Relaxed structures from a DFT study of these cases:
- Ag in place of one Ti atom 1.3 Å below the Al-terminated γ-TiAl(110) surface; indices of the four-atom cell
- Ag in place of one Ti atom 4.2 Å below the Al-terminated γ-TiAl(110) surface; indices of the four-atom cell

They can include metastable forms, forms that only their symmetry keeps from distorting, and reference structures, such as a clean host or a free molecule. Many lattices were held, and may come from another functional. Learned potentials proposed many of the starting structures, and made any amorphous part.

A slab (1 Ag, 30 Al and 23 Ti atoms), relaxed in rev-vdW-DF2 with the first 18 atoms held:
54
Lattice="8.5959 0 0 -2.7507 7.9604 0 0 0 24.7" pbc="T T F"
Al 4.298 0 5.5
Al -0.459 1.327 5.5
Al 3.381 2.654 5.5
Al -1.375 3.98 5.5
Al 2.464 5.307 5.5
Al -2.292 6.634 5.5
Ti 1.92 0.663 6.904
Ti 5.759 1.99 6.904
Ti 1.003 3.317 6.904
Ti 4.842 4.644 6.904
Ti 0.086 5.97 6.904
Ti 3.925 7.297 6.904
Al 4.298 0 8.307
Al -0.459 1.327 8.307
Al 3.381 2.654 8.307
Al -1.375 3.98 8.307
Al 2.464 5.307 8.307
Al -2.292 6.634 8.307
Ti 1.923 0.663 9.716
Ti 5.767 1.992 9.74
Ti 1.003 3.317 9.749
Ti 4.834 4.642 9.74
Ti 0.083 5.971 9.716
Ti 3.925 7.297 9.718
Al 4.299 0.008 11.108
Al -0.451 1.335 11.119
Al 3.376 2.649 11.127
Al -1.371 3.985 11.127
Al 2.456 5.299 11.119
Al 6.302 6.627 11.108
Ti 1.907 0.654 12.482
Ti 5.806 2.004 12.522
Ti 4.795 4.63 12.522
Ti 0.097 5.98 12.482
Ti 3.925 7.297 12.468
Ti 1.003 3.317 12.597
Al 4.297 0 13.895
Al -0.456 1.32 13.933
Al 3.373 2.648 13.935
Al -1.369 3.988 13.935
Al 2.461 5.315 13.934
Al -2.293 6.634 13.896
Ti 1.929 0.652 15.297
Ti 5.666 1.975 15.341
Ti 4.934 4.662 15.341
Ti 0.075 5.983 15.298
Ti 3.924 7.299 15.29
Ag 1.001 3.318 15.758
Al -2.257 6.668 16.637
Al 1.509 7.929 16.636
Al 8.053 1.305 16.66
Al 3.437 2.71 16.683
Al 7.161 3.927 16.685
Al 2.547 5.332 16.661

A slab (1 Ag, 30 Al and 23 Ti atoms), relaxed in rev-vdW-DF2 with the first 18 atoms held:
54
Lattice="8.5959 0 0 -2.7507 7.9604 0 0 0 24.7" pbc="T T F"
Al 4.298 0 5.5
Al -0.459 1.327 5.5
Al 3.381 2.654 5.5
Al -1.375 3.98 5.5
Al 2.464 5.307 5.5
Al -2.292 6.634 5.5
Ti 1.92 0.663 6.904
Ti 5.759 1.99 6.904
Ti 1.003 3.317 6.904
Ti 4.842 4.644 6.904
Ti 0.086 5.97 6.904
Ti 3.925 7.297 6.904
Al 4.298 0 8.307
Al -0.459 1.327 8.307
Al 3.381 2.654 8.307
Al -1.375 3.98 8.307
Al 2.464 5.307 8.307
Al -2.292 6.634 8.307
Ti 1.968 0.674 9.747
Ti 5.759 1.99 9.732
Ti 0.955 3.306 9.747
Ti 4.856 4.657 9.716
Ti 0.086 5.97 9.715
Ti 3.911 7.284 9.716
Al 8.132 1.327 11.116
Al 3.386 2.653 11.116
Al -1.376 3.985 11.13
Al 2.469 5.315 11.116
Al 6.298 6.626 11.116
Al 1.548 7.956 11.13
Ti 1.827 0.649 12.512
Ti 1.095 3.333 12.512
Ti 4.822 4.64 12.512
Ti 0.086 5.971 12.519
Ti 3.945 7.301 12.512
Ag 5.759 1.991 12.569
Al -0.457 1.329 13.946
Al 3.379 2.652 13.946
Al -1.377 3.992 13.938
Al 2.473 5.319 13.949
Al 6.294 6.623 13.948
Al 1.549 7.95 13.938
Ti 1.965 0.667 15.336
Ti 0.958 3.312 15.336
Ti 5.759 1.99 15.408
Ti 4.846 4.66 15.397
Ti 0.086 5.97 15.386
Ti 3.922 7.28 15.397
Al -0.449 1.318 16.671
Al 3.371 2.661 16.671
Al -1.371 3.981 16.681
Al 2.443 5.289 16.685
Al -2.271 6.651 16.684
Al 1.542 7.959 16.682
